Relaxed crystal structures

Mn2Mo3O9F4 (P1), relaxed in r2SCAN+U:
{"group": "P1", "cell": {"a": 3.705, "b": 3.851, "c": 17.337, "alpha": 88.32, "beta": 87.19, "gamma": 89.78}, "sites": [["Mn", "1a", 0, 0, 0], ["Mn", "1a", 0.3076, 0.5213, 0.8435], ["Mo", "1a", 0.4604, 0.1125, 0.171], ["Mo", "1a", 0.8487, 0.4641, 0.6636], ["Mo", "1a", 0.9047, 0.5701, 0.4163], ["O", "1a", 0.3426, 0.5239, 0.6918], ["O", "1a", 0.3994, 0.5037, 0.4408], ["O", "1a", 0.4388, 0.0745, 0.2665], ["O", "1a", 0.4644, 0.5689, 0.1528], ["O", "1a", 0.8461, 0.0097, 0.6794], ["O", "1a", 0.8706, 0.5091, 0.567], ["O", "1a", 0.9001, 0.0204, 0.4364], ["O", "1a", 0.9267, 0.5662, 0.3198], ["O", "1a", 0.9679, 0.0504, 0.1389], ["F", "1a", 0.351, 0.0143, 0.8831], ["F", "1a", 0.4911, 0.084, 0.0353], ["F", "1a", 0.8194, 0.4998, 0.796], ["F", "1a", 0.9654, 0.516, 0.9519]]}

Mn2Mo2O7F2 (P2/m), relaxed in r2SCAN+U:
{"group": "P2/m", "cell": {"a": 4.119, "b": 3.766, "c": 11.909, "beta": 100.94}, "sites": [["O", "1a", 0, 0, 0], ["Mo", "2m", 0.1851, 0, 0.158], ["O", "2m", 0.5971, 0, 0.1557], ["O", "2n", 0.114, 0.5, 0.1635], ["O", "2m", 0.1757, 0, 0.3156], ["Mn", "2n", 0.1842, 0.5, 0.3859], ["F", "2n", 0.7132, 0.5, 0.4307]]}

Mn2MoO5 (C2/m), relaxed in r2SCAN+U:
{"group": "C2/m", "cell": {"a": 10.178, "b": 6.721, "c": 8.281, "beta": 120.01}, "sites": [["Mn", "4e", 0.25, 0.25, 0], ["Mn", "4i", 0.0611, 0, 0.2037], ["Mo", "4i", 0.1054, 0.5, 0.2953], ["O", "4i", 0.1581, 0, 0.0436], ["O", "4i", 0.184, 0.5, 0.1462], ["O", "4i", 0.2503, 0.5, 0.5289], ["O", "8j", 0.9887, 0.2843, 0.2447]]}
